Relaxed crystal structures

CoReF6 (R-3), relaxed in r2SCAN+U:
{"group": "R-3", "cell": {"a": 5.1, "c": 13.815}, "sites": [["Co", "3a", 0, 0, 0], ["Re", "3b", 0, 0, 0.5], ["F", "18f", 0.0082, 0.3665, 0.2487]]}

CoRuF6 (P-1), relaxed in r2SCAN+U:
{"group": "P-1", "cell": {"a": 4.966, "b": 5.014, "c": 5.429, "alpha": 62.83, "beta": 63.33, "gamma": 60.47}, "sites": [["Co", "1a", 0, 0, 0], ["Ru", "1h", 0.5, 0.5, 0.5], ["F", "2i", 0.1269, 0.7323, 0.7416], ["F", "2i", 0.252, 0.6013, 0.2552], ["F", "2i", 0.3934, 0.1173, 0.7491]]}

CoMoF6 (R-3), relaxed in r2SCAN+U:
{"group": "R-3", "cell": {"a": 5.131, "c": 14.033}, "sites": [["Co", "3a", 0, 0, 0], ["Mo", "3b", 0, 0, 0.5], ["F", "18f", 0.0103, 0.3758, 0.2501]]}

CoWF6 (R-3), relaxed in r2SCAN+U:
{"group": "R-3", "cell": {"a": 5.104, "c": 14.086}, "sites": [["Co", "3a", 0, 0, 0], ["W", "3b", 0, 0, 0.5], ["F", "18f", 0.0101, 0.3698, 0.2505]]}

NaCo2F6 (P1), relaxed in r2SCAN+U:
{"group": "P1", "cell": {"a": 5.348, "b": 5.413, "c": 5.434, "alpha": 60.22, "beta": 89.66, "gamma": 60.51}, "sites": [["Na", "1a", 0, 0, 0], ["Co", "1a", 0.2674, 0.5029, 0.7659], ["Co", "1a", 0.7677, 0.5009, 0.267], ["F", "1a", 0.0125, 0.4099, 0.0013], ["F", "1a", 0.0634, 0.5419, 0.4536], ["F", "1a", 0.4517, 0.4964, 0.0667], ["F", "1a", 0.5305, 0.5721, 0.5405], ["F", "1a", 0.5555, 0.0103, 0.9664], ["F", "1a", 0.9874, 0.9957, 0.5791]]}

LiCo2F6 (P1), relaxed in r2SCAN+U:
{"group": "P1", "cell": {"a": 5.022, "b": 5.03, "c": 5.429, "alpha": 63.19, "beta": 63.1, "gamma": 60.7}, "sites": [["Li", "1a", 0, 0, 0], ["Co", "1a", 0.3138, 0.2989, 0.0875], ["Co", "1a", 0.8065, 0.7952, 0.5971], ["F", "1a", 0.069, 0.6898, 0.8435], ["F", "1a", 0.1874, 0.5556, 0.3085], ["F", "1a", 0.4068, 0.0652, 0.8442], ["F", "1a", 0.5844, 0.9324, 0.3058], ["F", "1a", 0.7046, 0.3958, 0.8403], ["F", "1a", 0.9532, 0.1619, 0.3109]]}

CoWF6 (C2), relaxed in r2SCAN+U:
{"group": "C2", "cell": {"a": 4.882, "b": 8.591, "c": 4.848, "beta": 90.22}, "sites": [["Co", "2a", 0, 0, 0], ["W", "2b", 0, 0.3347, 0.5], ["F", "4c", 0.1434, 0.1702, 0.7422], ["F", "4c", 0.1569, 0.4908, 0.7492], ["F", "4c", 0.1734, 0.8389, 0.7534]]}

CoNbF6 (P-1), relaxed in r2SCAN+U:
{"group": "P-1", "cell": {"a": 5.154, "b": 5.197, "c": 5.565, "alpha": 63.66, "beta": 62.5, "gamma": 60.7}, "sites": [["Co", "1a", 0, 0, 0], ["Nb", "1h", 0.5, 0.5, 0.5], ["F", "2i", 0.1361, 0.3651, 0.7576], ["F", "2i", 0.26, 0.853, 0.2612], ["F", "2i", 0.3798, 0.7531, 0.7471]]}
